Relaxed structures from a DFT study of Cr on Al's site in InAl7N8 (Cm)

They can include metastable forms and reference structures, such as a clean host or a free molecule. Learned potentials proposed many of the starting structures, and made any amorphous part.

A periodic cell (Al55CrIn8N64, charge -1, atomic moments summing to 3.2 μB), relaxed in r2SCAN:
128
Lattice="-10.1702 -6.3149 -0.003 10.1702 -6.3149 0.003 0.0301 -6.3149 10.9582" pbc="T T T"
In 0.004 -12.604 0.036
In -5.088 -9.466 0.001
N -2.99 -9.457 0.003
Al -0.024 -9.469 0.043
N 1.938 -9.468 0.032
N -8.05 -6.313 0.009
Al -5.105 -6.314 0.038
N -3.154 -6.311 0.021
N 2.13 -6.311 0.006
Al 5.066 -6.317 0.042
N 7.006 -6.322 0.029
In -5.071 -3.154 0.001
N -2.961 -3.157 0.002
Al -0.02 -3.156 0.03
N 1.934 -3.16 0.027
Al -2.534 -11.042 0.948
N -0.708 -10.906 0.938
Al 2.554 -11.053 0.972
N -0.655 -7.98 1
Al -7.627 -7.887 0.958
Al -2.534 -7.891 0.956
Al 2.55 -7.894 0.961
Al 7.641 -7.895 0.959
N -5.752 -7.775 1.016
N 4.427 -7.78 1.02
N -5.728 -4.848 1.009
N 4.435 -4.85 1.023
Al -2.534 -4.735 0.955
Al 2.559 -4.736 0.96
N -0.653 -4.62 1.01
N -0.653 -1.702 1.011
N -3.2 -7.86 2.75
Al -0.002 -7.872 2.745
N -3.159 -11.077 2.776
Al 5.069 -11.073 2.765
N 2.046 -11.037 2.786
N -8.25 -7.924 2.766
Al -5.096 -7.874 2.755
N 1.919 -7.903 2.768
Al 5.083 -7.878 2.761
N 6.988 -7.889 2.76
N -3.18 -4.758 2.76
Al 5.096 -4.758 2.765
Al 0.001 -4.721 2.752
N 1.918 -4.719 2.763
Al -0.004 -1.631 2.76
Cr 0.014 -11.052 2.901
N -0.779 -9.301 3.541
N -5.774 -6.329 3.539
N 4.385 -6.315 3.528
N -0.708 -3.193 3.519
Al -2.483 -6.317 3.648
N -0.602 -12.81 3.74
Al -2.481 -12.663 3.666
Al 2.504 -12.634 3.665
Al -7.57 -9.476 3.656
N -5.649 -9.478 3.666
Al 2.615 -9.473 3.665
N 4.539 -9.463 3.678
Al 7.577 -9.481 3.652
Al -2.612 -9.445 3.651
N -0.562 -6.284 3.661
Al 2.496 -6.314 3.655
In 0.038 -9.508 5.429
In 0.015 -15.781 5.474
In -5.067 -12.63 5.482
N -2.964 -12.635 5.497
Al 0.002 -12.637 5.513
N 1.964 -12.638 5.523
N -8.036 -9.474 5.487
Al -5.093 -9.475 5.521
N -3.153 -9.474 5.512
N 2.156 -9.469 5.499
Al 5.091 -9.47 5.523
N 7.044 -9.473 5.514
In -5.044 -6.324 5.485
N -2.932 -6.32 5.488
Al -0.007 -6.324 5.513
N 1.951 -6.317 5.508
Al -2.509 -14.206 6.444
Al 2.568 -14.212 6.443
Al -7.615 -11.051 6.439
Al -2.521 -11.054 6.432
Al 2.577 -11.052 6.435
Al 7.664 -11.056 6.442
Al -2.497 -7.903 6.432
Al 2.565 -7.897 6.442
N -0.635 -14.101 6.516
N -0.649 -11.17 6.5
N -5.737 -10.939 6.498
N 4.459 -10.941 6.498
N -5.725 -8.01 6.5
N 4.447 -8.007 6.502
N -0.621 -7.801 6.49
N -0.63 -4.852 6.498
N -3.163 -14.224 8.248
Al 0.013 -14.193 8.242
N -8.243 -11.068 8.249
Al 0.009 -11.067 8.228
N 1.927 -11.069 8.245
Al -5.079 -11.033 8.237
N -3.165 -11.033 8.244
Al 5.105 -11.035 8.241
Al -5.068 -7.913 8.237
N -3.153 -7.914 8.243
Al 0.014 -7.875 8.233
Al 5.094 -7.911 8.242
N 1.93 -14.191 8.252
Al 10.178 -11.071 8.25
N 7.02 -11.034 8.251
N 1.93 -7.876 8.251
N -0.689 -12.626 8.998
N -5.773 -9.471 9.006
N 4.395 -9.476 9.004
N -0.68 -6.324 9.009
Al -2.468 -15.783 9.14
N -0.551 -15.778 9.138
Al 2.506 -15.787 9.144
Al -7.566 -12.63 9.142
N -5.641 -12.629 9.145
Al -2.576 -12.628 9.131
Al 2.616 -12.629 9.133
N 4.535 -12.63 9.147
Al 7.606 -12.634 9.142
Al -2.468 -9.475 9.131
N -0.548 -9.474 9.14
Al 2.508 -9.473 9.132
In 0.046 -12.617 10.944

A periodic cell (Al55CrIn8N64, charge -2, atomic moments summing to 3.7 μB), relaxed in r2SCAN:
128
Lattice="-10.1702 -6.3149 -0.003 10.1702 -6.3149 0.003 0.0301 -6.3149 10.9582" pbc="T T T"
In -5.082 -9.472 0.003
N -2.987 -9.462 0.01
N 1.948 -9.472 0.022
N -8.033 -6.314 0.002
Al -5.084 -6.322 0.029
N -3.138 -6.318 0.023
N 2.128 -6.32 0.011
Al 5.067 -6.316 0.046
N 7.004 -6.324 0.034
N -2.949 -3.157 0.007
Al -0.019 -3.153 0.041
N 1.937 -3.159 0.029
In 0.018 -12.597 0.068
Al -0.013 -9.477 0.054
N -0.711 -10.903 0.929
Al 2.596 -11.051 0.96
Al -2.526 -11.043 0.972
N -0.65 -7.987 1.002
Al -7.624 -7.883 0.963
Al -2.528 -7.9 0.963
Al 2.55 -7.904 0.968
Al 7.644 -7.892 0.968
N -5.748 -7.778 1.01
N 4.427 -7.781 1.021
N -5.686 -4.853 0.983
N 4.42 -4.851 1.019
Al -2.539 -4.738 0.967
Al 2.546 -4.741 0.961
N -0.656 -4.623 1.01
N -0.654 -1.701 1.016
N -3.212 -7.863 2.746
N -3.205 -11.077 2.774
Al 5.05 -11.073 2.763
N 2.202 -11.02 2.753
N -8.249 -7.922 2.766
Al -5.1 -7.879 2.755
Al -0.011 -7.902 2.756
N 1.915 -7.904 2.771
Al 5.086 -7.875 2.764
N 6.981 -7.888 2.759
N -3.183 -4.759 2.769
Al 5.072 -4.762 2.765
Al -0.004 -4.727 2.754
N 1.914 -4.721 2.766
Al -0.01 -1.614 2.772
Cr 0.087 -11.079 2.916
N -5.761 -6.338 3.544
N 4.368 -6.318 3.531
N -0.708 -3.2 3.517
N -0.839 -9.275 3.565
Al -2.484 -6.327 3.647
Al -2.484 -12.646 3.67
Al 2.505 -12.616 3.653
Al -7.582 -9.47 3.658
N -5.664 -9.481 3.67
Al -2.631 -9.461 3.658
Al 2.629 -9.474 3.66
N 4.561 -9.452 3.689
Al 7.577 -9.477 3.654
N -0.563 -6.288 3.661
Al 2.482 -6.319 3.659
N -0.664 -12.877 3.794
In 0.044 -9.554 5.392
N -2.983 -12.629 5.509
Al -0.003 -12.624 5.505
N 1.971 -12.638 5.525
N -8.048 -9.474 5.49
Al -5.105 -9.478 5.525
N -3.176 -9.482 5.526
N 2.17 -9.465 5.502
Al 5.096 -9.47 5.528
N 7.05 -9.478 5.521
In 10.172 -9.461 5.474
In -5.039 -6.327 5.484
N -2.924 -6.328 5.492
Al -0.013 -6.345 5.513
N 1.947 -6.316 5.515
In 5.094 -6.313 5.486
Al -2.505 -14.2 6.439
Al 2.565 -14.21 6.44
Al -2.53 -11.055 6.439
Al 2.582 -11.052 6.429
Al 7.672 -11.062 6.445
Al -7.621 -11.049 6.44
Al -2.486 -7.918 6.427
Al 2.567 -7.9 6.443
N -0.632 -14.098 6.528
N -0.665 -11.173 6.525
N -5.745 -10.94 6.507
N 4.468 -10.945 6.504
N -5.727 -8.009 6.505
N 4.45 -8.008 6.509
N -0.609 -7.831 6.49
N -0.622 -4.863 6.503
N -3.153 -14.233 8.249
Al 0.017 -14.192 8.249
Al 0.014 -11.07 8.235
N 1.934 -11.074 8.245
Al -5.077 -11.037 8.243
Al 5.112 -11.036 8.245
Al -5.061 -7.915 8.237
N -3.145 -7.913 8.243
Al 0.017 -7.888 8.236
Al 5.105 -7.916 8.243
N 1.934 -14.192 8.253
N -8.244 -11.071 8.251
Al 10.177 -11.08 8.26
N -3.164 -11.035 8.257
N 7.026 -11.041 8.255
N 1.935 -7.879 8.252
N -0.687 -12.626 9.007
N -5.769 -9.471 9.003
N 4.395 -9.478 9.005
N -0.67 -6.337 9.022
Al -2.462 -15.791 9.15
N -0.546 -15.78 9.14
Al 2.511 -15.788 9.14
Al -7.559 -12.633 9.139
N -5.635 -12.638 9.14
Al -2.573 -12.635 9.134
Al 2.616 -12.633 9.139
N 4.537 -12.633 9.148
Al -2.467 -9.474 9.136
Al 2.507 -9.477 9.134
Al 7.616 -12.637 9.153
N -0.548 -9.482 9.153
In 0.047 -12.624 10.955
In -5.028 -9.462 10.955

A periodic cell (Al55CrIn8N64, atomic moments summing to 2.6 μB), relaxed in r2SCAN:
128
Lattice="-10.1702 -6.3149 -0.003 10.1702 -6.3149 0.003 0.0301 -6.3149 10.9582" pbc="T T T"
In 0 -12.617 0.019
In -5.087 -9.465 -0.002
N -2.98 -9.463 0.008
N 1.935 -9.467 0.03
Al -0.011 -9.44 0.03
N -8.061 -6.313 0.009
Al -5.112 -6.313 0.037
N -3.16 -6.31 0.024
N 2.128 -6.311 0.007
Al 5.067 -6.315 0.04
N 7.019 -6.313 0.033
In -5.075 -3.16 0.002
N -2.963 -3.155 0.007
Al -0.02 -3.154 0.037
N 1.932 -3.159 0.029
Al 2.542 -11.051 0.961
Al -2.552 -11.039 0.95
N -0.678 -10.887 0.98
N -0.658 -7.98 1.003
Al -7.626 -7.891 0.957
Al -2.538 -7.886 0.953
Al 2.557 -7.889 0.957
Al 7.637 -7.896 0.964
N -5.751 -7.776 1.015
N 4.434 -7.779 1.018
N -5.749 -4.849 1.016
N 4.44 -4.848 1.023
Al -2.536 -4.734 0.956
Al 2.559 -4.737 0.96
N -0.656 -4.617 1.016
N -0.654 -1.691 1.024
Al 0.003 -7.879 2.737
N -3.147 -11.081 2.775
Cr -0.062 -11.061 2.796
Al 5.07 -11.075 2.762
N 1.93 -11.05 2.776
N -8.254 -7.929 2.767
Al -5.099 -7.874 2.755
N -3.19 -7.869 2.757
N 1.915 -7.909 2.762
Al 5.079 -7.882 2.761
N 6.992 -7.888 2.769
N -3.183 -4.759 2.761
Al 5.093 -4.762 2.765
Al 0.001 -4.727 2.755
N 1.918 -4.725 2.765
Al 0.003 -1.639 2.768
N -0.738 -9.388 3.512
N -5.796 -6.321 3.53
N 4.387 -6.318 3.529
N -0.708 -3.191 3.527
N -0.574 -12.754 3.732
Al -2.49 -12.664 3.674
Al 2.486 -12.647 3.665
Al -7.566 -9.483 3.657
N -5.643 -9.48 3.665
Al -2.617 -9.455 3.652
Al 2.591 -9.473 3.655
N 4.512 -9.475 3.668
Al 7.576 -9.485 3.657
Al -2.489 -6.315 3.651
N -0.567 -6.305 3.664
Al 2.498 -6.318 3.655
Al 0.003 -12.659 5.544
N -2.957 -12.637 5.497
N 1.951 -12.641 5.519
In -10.148 -9.475 5.476
N -8.033 -9.477 5.486
Al -5.09 -9.476 5.52
N -3.139 -9.473 5.507
In 0.017 -9.479 5.462
N 2.128 -9.477 5.485
Al 5.078 -9.475 5.518
N 7.031 -9.475 5.51
In -5.059 -6.319 5.479
N -2.947 -6.317 5.485
Al -0.005 -6.316 5.514
N 1.949 -6.319 5.506
In 5.104 -6.321 5.487
Al -2.52 -14.214 6.445
Al 2.57 -14.217 6.443
Al -7.607 -11.053 6.437
Al -2.52 -11.056 6.434
Al 2.566 -11.054 6.436
Al 7.654 -11.055 6.44
Al -2.515 -7.893 6.435
Al 2.559 -7.901 6.437
N -0.644 -14.113 6.519
N -0.641 -11.169 6.487
N -5.728 -10.94 6.496
N 4.444 -10.941 6.496
N -5.722 -8.011 6.497
N 4.437 -8.013 6.498
N -0.636 -7.787 6.492
N -0.639 -4.854 6.5
N -3.167 -14.226 8.248
Al 0.013 -14.193 8.247
N -8.245 -11.068 8.245
Al 0.008 -11.067 8.231
N 1.924 -11.07 8.243
Al 10.179 -11.067 8.245
Al -5.077 -11.034 8.237
N -3.161 -11.032 8.242
Al 5.096 -11.033 8.238
N 7.012 -11.033 8.249
Al -5.071 -7.912 8.237
N -3.156 -7.911 8.244
Al 0.009 -7.875 8.238
N 1.923 -7.877 8.246
Al 5.089 -7.913 8.24
N 1.929 -14.193 8.25
N -0.693 -12.626 8.998
N -5.772 -9.473 9.005
N 4.39 -9.476 9.005
N -0.688 -6.315 9.014
Al -2.476 -15.784 9.137
N -0.555 -15.783 9.146
Al 2.51 -15.789 9.137
Al -7.566 -12.631 9.136
N -5.644 -12.63 9.144
Al -2.582 -12.628 9.132
Al 2.614 -12.629 9.133
N 4.535 -12.63 9.147
Al 7.593 -12.63 9.137
Al -2.473 -9.473 9.134
N -0.552 -9.473 9.144
Al 2.502 -9.474 9.133
In 0.046 -12.61 10.945

A periodic cell (Al55CrIn8N64, charge +2, atomic moments summing to 0.9 μB), relaxed in r2SCAN:
128
Lattice="-10.1702 -6.3149 -0.003 10.1702 -6.3149 0.003 0.0301 -6.3149 10.9582" pbc="T T T"
N -2.953 -9.486 0.015
N 1.928 -9.471 0.029
Al 0.004 -9.432 0.014
N -8.068 -6.317 0.004
Al -5.109 -6.315 0.036
N -3.159 -6.322 0.032
N 2.116 -6.316 0.009
Al 5.051 -6.318 0.032
N 7.018 -6.317 0.034
N -2.972 -3.165 0.007
Al -0.03 -3.168 0.031
N 1.921 -3.156 0.03
Al 2.548 -11.056 0.905
Al -7.618 -7.901 0.949
Al -2.604 -11.063 0.962
N -0.659 -8.017 1.025
Al -2.542 -7.896 0.957
Al 2.561 -7.884 0.952
Al 7.621 -7.906 0.955
N -5.744 -7.781 1.014
N 4.432 -7.784 1.017
N -5.764 -4.848 1.022
N 4.43 -4.849 1.013
Al -2.539 -4.739 0.957
Al 2.548 -4.736 0.954
N -0.66 -4.628 1.023
N -0.668 -1.689 1.012
N -0.642 -10.925 1.091
Al 0.022 -7.874 2.738
Al 0.003 -1.64 2.729
N -3.19 -11.075 2.765
Al 5.076 -11.068 2.759
Cr -0.026 -11.045 2.765
N 1.815 -11.031 2.759
N -8.271 -7.916 2.761
Al -5.103 -7.872 2.755
N -3.175 -7.882 2.769
N 1.913 -7.91 2.765
Al 5.072 -7.879 2.758
N 6.995 -7.877 2.768
N -3.184 -4.758 2.764
Al 5.05 -4.756 2.759
Al -0.008 -4.721 2.762
N 1.907 -4.72 2.764
N -0.698 -9.535 3.475
N -5.819 -6.306 3.52
N 4.378 -6.32 3.528
N -0.713 -3.154 3.528
N -0.548 -12.581 3.642
Al 2.484 -12.679 3.682
Al -2.551 -12.633 3.654
Al -7.576 -9.484 3.658
N -5.654 -9.469 3.664
Al -2.671 -9.482 3.658
N 4.497 -9.479 3.664
Al 7.567 -9.479 3.66
Al 2.597 -9.429 3.684
Al -2.497 -6.314 3.659
N -0.573 -6.329 3.667
Al 2.493 -6.305 3.661
In -5.066 -12.634 5.483
N -2.943 -12.632 5.48
N 1.935 -12.629 5.51
In -10.142 -9.48 5.48
N -8.033 -9.473 5.484
Al -5.103 -9.472 5.521
N -3.137 -9.476 5.503
In 0.026 -9.474 5.508
N 2.122 -9.472 5.489
Al 5.08 -9.474 5.523
N 7.027 -9.473 5.507
In -5.066 -6.311 5.477
N -2.957 -6.316 5.484
Al -0.002 -6.308 5.519
N 1.945 -6.316 5.506
Al 0.006 -12.625 5.571
Al -2.528 -14.214 6.439
Al 2.566 -14.219 6.446
Al -7.605 -11.052 6.436
Al -2.531 -11.054 6.444
Al 7.642 -11.053 6.439
Al 2.568 -11.048 6.447
Al -2.535 -7.889 6.437
Al 2.564 -7.887 6.445
N -0.646 -14.1 6.491
N -0.65 -11.159 6.498
N -5.726 -10.94 6.493
N 4.437 -10.937 6.494
N -5.729 -8.003 6.492
N 4.439 -8.009 6.496
N -0.651 -7.78 6.482
N -0.648 -4.849 6.496
N -3.165 -14.228 8.246
Al 0.006 -14.193 8.239
N 1.918 -14.19 8.245
Al 5.09 -14.226 8.239
N -8.247 -11.069 8.242
N 1.915 -11.069 8.244
Al -5.081 -11.035 8.237
N -3.167 -11.037 8.244
Al 5.088 -11.033 8.238
N 7.004 -11.034 8.247
N -3.165 -7.913 8.242
Al 0.003 -7.876 8.235
N 1.914 -7.878 8.245
Al 5.089 -7.913 8.241
Al 0.012 -4.752 8.232
Al 0.002 -11.068 8.251
N -0.696 -12.635 9.004
N -5.781 -9.473 9.001
N 4.39 -9.473 9.005
N -0.703 -6.304 9.007
Al -2.483 -15.791 9.129
Al 2.507 -15.786 9.121
Al -7.563 -12.632 9.12
N -5.646 -12.63 9.149
Al -2.586 -12.631 9.134
Al 2.608 -12.628 9.133
N 4.528 -12.63 9.145
Al 7.573 -12.63 9.129
Al -2.482 -9.475 9.132
N -0.56 -9.467 9.143
Al 2.501 -9.474 9.135
N -0.557 -15.795 9.155
In 0.038 -6.345 10.938
In 0.035 -12.626 10.953
In -5.049 -9.477 10.952
In 5.118 -9.471 10.952

A periodic cell (Al27CrIn4N32, charge +3), relaxed in HSE06:
64
Lattice="-5.0701 6.3149 5.4776 5.0701 6.3149 -5.4776 -5.1002 6.3149 -5.4806" pbc="T T T"
Al -0.009 10.974 -8.245
N -0.734 9.486 -7.421
N -0.575 12.748 -7.369
Al -2.625 9.477 -7.32
Al -2.606 12.642 -7.316
Al -2.717 15.774 -7.301
N -2.992 6.317 -5.472
N 2.137 9.449 -5.454
Al -5.084 9.532 -5.475
N -3.173 9.481 -5.456
In 0.016 9.474 -5.483
In -5.089 12.637 -5.488
N -2.97 12.63 -5.489
N -3.159 15.791 -5.46
Al -0.039 6.316 -5.44
N 1.927 6.325 -5.442
Al -5.125 15.775 -5.442
Al -2.54 7.904 -4.619
N -0.69 7.795 -4.469
Al 2.453 7.881 -4.504
N -5.747 10.931 -4.457
Al -2.531 11.06 -4.536
N -0.654 11.163 -4.483
Al -2.554 14.208 -4.522
N -5.745 14.312 -4.467
N -5.761 17.263 -4.475
N -5.692 7.988 -4.323
Al -5.063 11.089 -2.753
N -3.194 4.71 -2.713
Al -0.032 4.762 -2.723
N 1.892 4.767 -2.713
Cr -5.099 7.903 -2.716
N -3.35 7.925 -2.725
Al -0.058 7.88 -2.725
N 1.862 7.881 -2.713
N -3.179 11.046 -2.721
Al -0.021 11.076 -2.732
Al -5.103 14.228 -2.72
N -3.192 14.23 -2.719
N -0.756 6.325 -1.954
N -5.738 9.347 -2.013
N -0.719 12.645 -1.95
Al -2.498 3.135 -1.822
N -0.577 3.158 -1.802
Al -2.614 6.238 -1.782
N -0.596 9.477 -1.82
Al -2.486 9.563 -1.786
Al -7.587 12.632 -1.837
N -5.667 12.612 -1.809
Al -2.61 12.656 -1.824
N -3.156 6.306 0.035
In -5.05 9.469 0.047
N -2.967 9.475 0.006
In 0.028 12.581 -0.037
Al -5.073 6.336 0.11
Al -2.528 4.72 0.97
N -5.742 7.797 1.017
Al -2.518 7.895 0.962
Al -7.616 11.052 0.95
Al -2.54 11.06 0.962
N -5.741 11.156 0.997
N -3.16 4.74 2.775
Al -5.076 7.885 2.766
N -3.164 7.877 2.761

A periodic cell (Al27CrIn4N32, charge +2, net moment 1 μB), relaxed in HSE06:
64
Lattice="-5.0701 6.3149 5.4776 5.0701 6.3149 -5.4776 -5.1002 6.3149 -5.4806" pbc="T T T"
Al -0.018 10.996 -8.237
N -0.732 9.483 -7.431
Al -2.623 9.474 -7.315
Al -2.571 12.633 -7.313
N -0.562 12.7 -7.339
Al -2.688 15.779 -7.308
N -2.995 6.315 -5.477
Al -5.093 9.52 -5.467
N -3.17 9.476 -5.456
In 0.006 9.471 -5.485
N 2.122 9.459 -5.464
N -2.974 12.631 -5.488
N -3.165 15.788 -5.464
Al -0.041 6.317 -5.446
N 1.92 6.319 -5.449
Al -5.126 15.779 -5.449
Al -2.548 7.893 -4.583
N -0.685 7.789 -4.47
Al 2.476 7.885 -4.518
N -5.75 10.945 -4.47
Al -2.538 11.057 -4.536
N -0.661 11.161 -4.482
Al -2.555 14.209 -4.525
N -5.751 14.314 -4.472
N -5.76 17.263 -4.48
N -5.729 8.017 -4.38
Al -5.075 11.074 -2.755
N -3.191 4.711 -2.721
Al -0.026 4.756 -2.729
N 1.899 4.762 -2.717
Cr -5.111 7.909 -2.729
N -3.289 7.917 -2.725
Al -0.04 7.877 -2.729
N 1.882 7.874 -2.716
N -3.18 11.04 -2.722
Al -0.022 11.073 -2.733
Al -5.105 14.228 -2.726
N -3.191 14.228 -2.719
N -0.742 6.32 -1.965
N -5.78 9.4 -2.022
N -0.718 12.643 -1.952
Al -2.499 3.143 -1.827
N -0.576 3.157 -1.81
Al -2.612 6.264 -1.804
Al -2.496 9.521 -1.806
N -0.593 9.473 -1.825
Al -7.589 12.629 -1.838
N -5.667 12.617 -1.818
Al -2.61 12.645 -1.829
N -3.158 6.313 0.024
In 0.01 6.323 -0.017
In -5.063 9.468 0.021
N -2.974 9.472 0.001
In 0.019 12.6 -0.027
Al -5.088 6.329 0.079
Al -7.619 11.049 0.943
Al -2.531 4.73 0.956
N -5.743 7.796 1.008
Al -2.527 7.895 0.957
Al -2.54 11.053 0.951
N -5.74 11.152 0.992
N -3.167 4.744 2.764
Al -5.08 7.883 2.756
N -3.168 7.877 2.761

A periodic cell (Al27CrIn4N32, charge +1, net moment 2 μB), relaxed in HSE06:
64
Lattice="-5.0701 6.3149 5.4776 5.0701 6.3149 -5.4776 -5.1002 6.3149 -5.4806" pbc="T T T"
Al -0.023 11.012 -8.203
N -0.731 9.475 -7.419
Al -2.622 9.473 -7.297
Al -2.543 12.626 -7.293
N -0.59 12.645 -7.289
Al -2.66 15.786 -7.29
N -2.977 6.317 -5.459
In 0.005 9.474 -5.472
N 2.118 9.465 -5.452
In -5.086 12.636 -5.477
N -2.975 12.631 -5.465
Al -0.032 6.315 -5.428
N 1.925 6.319 -5.434
Al -5.099 9.498 -5.443
N -3.163 9.476 -5.44
Al -5.119 15.785 -5.426
N -3.161 15.789 -5.441
N -0.671 7.788 -4.457
Al -2.545 7.897 -4.534
Al 2.506 7.89 -4.504
N -5.746 10.944 -4.456
Al -2.54 11.056 -4.515
N -0.661 11.16 -4.458
Al -2.549 14.207 -4.509
N -5.749 14.316 -4.455
N -5.752 17.263 -4.459
N -5.741 8.007 -4.424
N -3.186 4.714 -2.699
Al -0.022 4.754 -2.712
N 1.897 4.756 -2.699
Cr -5.128 7.912 -2.703
N -3.225 7.913 -2.705
Al -0.033 7.876 -2.711
N 1.891 7.875 -2.697
N -3.179 11.038 -2.702
Al -5.082 11.059 -2.727
Al -0.017 11.072 -2.713
Al -5.102 14.226 -2.711
N -3.187 14.227 -2.701
N -5.794 9.455 -1.96
N -0.727 6.315 -1.945
N -0.713 12.636 -1.938
Al -2.498 3.15 -1.812
N -0.577 3.157 -1.797
Al -2.61 6.295 -1.804
Al -2.494 9.493 -1.807
N -0.58 9.476 -1.801
Al -7.582 12.632 -1.817
N -5.661 12.623 -1.801
Al -2.604 12.639 -1.812
N -3.148 6.312 0.043
In -5.056 9.471 0.024
N -2.958 9.475 0.016
In -10.144 12.617 -0.004
Al -5.089 6.32 0.077
Al -2.527 4.732 0.972
N -5.736 7.79 1.024
Al -2.527 7.896 0.97
Al -7.616 11.052 0.967
Al -2.533 11.053 0.971
N -5.737 11.156 1.016
N -3.166 4.752 2.782
Al -5.082 7.88 2.77
N -3.167 7.875 2.776

A periodic cell (Al27CrIn4N32, net moment 3 μB), relaxed in HSE06:
64
Lattice="-5.0701 6.3149 5.4776 5.0701 6.3149 -5.4776 -5.1002 6.3149 -5.4806" pbc="T T T"
Al -0.022 11.003 -8.183
N -0.732 9.45 -7.427
Al -2.618 9.469 -7.297
Al -2.508 12.602 -7.277
Al -2.648 15.805 -7.295
N -0.587 12.524 -7.215
In -5.084 6.334 -5.458
N -2.978 6.319 -5.46
In -0.011 9.485 -5.476
N 2.093 9.484 -5.462
In -5.084 12.647 -5.48
N -2.98 12.631 -5.453
Al -0.033 6.316 -5.435
N 1.92 6.318 -5.438
Al -5.106 9.501 -5.444
N -3.157 9.477 -5.441
Al -0.02 12.61 -5.401
Al -5.12 15.795 -5.425
N -3.167 15.788 -5.438
N -0.66 7.789 -4.46
Al -2.545 7.894 -4.508
Al 2.519 7.908 -4.521
N -5.775 8.053 -4.498
N -5.749 10.962 -4.468
Al -2.547 11.054 -4.504
Al -2.543 14.208 -4.509
N -5.752 14.325 -4.457
N -5.749 17.269 -4.452
N -0.672 11.151 -4.43
N -3.176 4.708 -2.705
Al -0.016 4.749 -2.727
N 1.898 4.751 -2.702
Cr -5.14 7.892 -2.689
N -3.156 7.889 -2.69
Al -0.017 7.873 -2.714
N 1.918 7.866 -2.693
N -3.185 11.036 -2.696
Al -5.098 11.058 -2.728
Al -0.025 11.071 -2.696
Al -5.099 14.22 -2.715
N -3.182 14.225 -2.701
N -0.704 6.307 -1.95
N -5.836 9.54 -1.963
N -0.713 12.639 -1.932
Al -2.495 3.155 -1.813
N -0.576 3.165 -1.811
Al -2.597 6.298 -1.806
Al -2.501 9.469 -1.814
N -0.576 9.47 -1.795
Al -7.586 12.632 -1.817
N -5.664 12.639 -1.807
Al -2.603 12.632 -1.812
N -3.14 6.315 0.049
In -5.072 9.467 -0.018
N -2.966 9.477 0.017
Al -2.53 4.738 0.97
N -5.732 7.787 1.017
Al -2.534 7.901 0.97
Al -7.614 11.053 0.963
Al -2.532 11.052 0.968
N -5.733 11.154 1.007
N -3.185 4.764 2.775
Al -5.088 7.882 2.766
N -3.174 7.877 2.778

A periodic cell (Al27CrIn4N32, charge -1, net moment 4 μB), relaxed in HSE06:
64
Lattice="-5.0701 6.3149 5.4776 5.0701 6.3149 -5.4776 -5.1002 6.3149 -5.4806" pbc="T T T"
Al -0.035 11.007 -8.2
N -0.74 9.442 -7.45
Al -2.625 9.468 -7.31
Al -2.514 12.599 -7.298
Al -2.647 15.813 -7.306
N -0.632 12.455 -7.212
In -5.087 6.338 -5.457
N -2.973 6.319 -5.475
Al -0.041 6.312 -5.454
N 1.902 6.308 -5.456
N -3.165 9.474 -5.456
In -0.027 9.49 -5.499
N 2.072 9.494 -5.48
In -5.087 12.638 -5.492
N -2.988 12.63 -5.463
Al -0.035 12.603 -5.435
Al -5.118 15.797 -5.434
N -3.175 15.789 -5.443
N -5.827 8.027 -4.583
N -0.654 7.789 -4.484
Al -2.541 7.894 -4.509
Al 2.516 7.905 -4.538
N -5.757 10.96 -4.48
Al -2.555 11.051 -4.516
Al -2.547 14.208 -4.527
N -5.753 14.32 -4.473
N -5.757 17.261 -4.47
N -0.683 11.146 -4.438
N -3.18 4.715 -2.717
Al -0.019 4.745 -2.741
N 1.888 4.741 -2.72
N -3.053 7.913 -2.694
Al -0.032 7.876 -2.728
N 1.899 7.869 -2.702
N -3.186 11.041 -2.705
Al -5.108 11.067 -2.732
Al -0.026 11.079 -2.71
Al -5.098 14.225 -2.731
N -3.181 14.227 -2.715
Cr -5.098 7.889 -2.622
N -0.694 6.298 -1.96
N -5.878 9.638 -1.925
N -0.715 12.633 -1.947
Al -2.501 3.161 -1.824
N -0.584 3.166 -1.832
Al -2.59 6.317 -1.829
Al -2.48 9.472 -1.822
N -0.555 9.482 -1.8
Al -7.588 12.634 -1.831
Al -2.6 12.634 -1.82
N -5.667 12.661 -1.83
Al -0.031 3.16 0.033
N -3.143 6.317 0.03
In -5.07 9.464 -0.039
N -2.959 9.477 0.01
Al -2.539 4.738 0.956
N -5.739 7.781 1.004
Al -2.534 7.898 0.953
Al -7.611 11.054 0.951
Al -2.539 11.054 0.954
N -5.735 11.156 1
N -3.196 4.775 2.757
Al -5.098 7.878 2.753
N -3.181 7.877 2.761
